Relaxed structures: NiAl(110) on CaO(110) (rock salt structure)

The metal film is strained to fit the substrate, and the learned potential PET-MAD placed it. DFT then relaxed the substrate's upper half and the film's two nearest planes, with the rest of the film rigid.

The substrate's slab alone (15 Ca and 15 O atoms), relaxed in r2SCAN+rVV10:
30
Lattice="3.3798 4.7797 0 -6.7596 4.7797 0 0 0 26.1052" pbc="T T F"
Ca -1.693 2.391 5.5
Ca 1.687 2.391 5.5
O -5.069 4.779 5.531
O -1.689 4.779 5.531
O 1.691 4.779 5.531
Ca -1.693 7.17 5.5
O -3.38 2.39 7.043
O -0.001 2.39 7.043
Ca -3.379 4.778 7.042
Ca 0.001 4.778 7.042
O -3.381 7.17 7.043
Ca -3.379 9.558 7.042
Ca -1.69 2.39 8.796
Ca 1.69 2.39 8.796
O -5.07 4.78 8.796
O -1.69 4.78 8.796
O 1.69 4.78 8.796
Ca -1.69 7.17 8.796
O -3.381 2.39 10.555
O -0.001 2.39 10.555
Ca -6.758 4.78 10.551
Ca -3.378 4.78 10.551
Ca 0.002 4.78 10.551
O -3.381 7.17 10.555
Ca -1.691 2.395 12.093
Ca 1.689 2.395 12.093
O -5.071 4.771 12.06
O -1.691 4.771 12.06
O 1.689 4.771 12.06
Ca -1.691 7.175 12.093

The strained film alone (16 Al and 16 Ni atoms), relaxed in r2SCAN+rVV10:
32
Lattice="3.3798 4.7797 0 -6.7596 4.7797 0 0 0 26.1052" pbc="T T F"
Al 0.331 2.385 14.375
Al -3.048 4.775 14.375
Al 2.021 4.775 14.375
Al -1.358 7.165 14.375
Ni -2.203 2.385 14.544
Ni -5.583 4.775 14.544
Ni -0.514 4.775 14.544
Ni -3.893 7.165 14.544
Ni -0.514 1.19 16.45
Ni -3.893 3.58 16.45
Al -1.359 3.58 16.42
Ni 1.176 3.58 16.45
Al -4.738 5.97 16.42
Ni -2.204 5.97 16.45
Al 0.331 5.97 16.42
Al -3.048 8.36 16.42
Ni -2.203 2.385 18.41
Al 0.331 2.385 18.41
Ni -5.583 4.775 18.41
Al -3.048 4.775 18.41
Ni -0.514 4.775 18.41
Al 2.021 4.775 18.41
Ni -3.893 7.165 18.41
Al -1.358 7.165 18.41
Ni -0.514 1.19 20.43
Ni -3.893 3.58 20.43
Al -1.359 3.58 20.43
Ni 1.176 3.58 20.43
Al -4.738 5.97 20.43
Ni -2.204 5.97 20.43
Al 0.331 5.97 20.43
Al -3.049 8.36 20.43
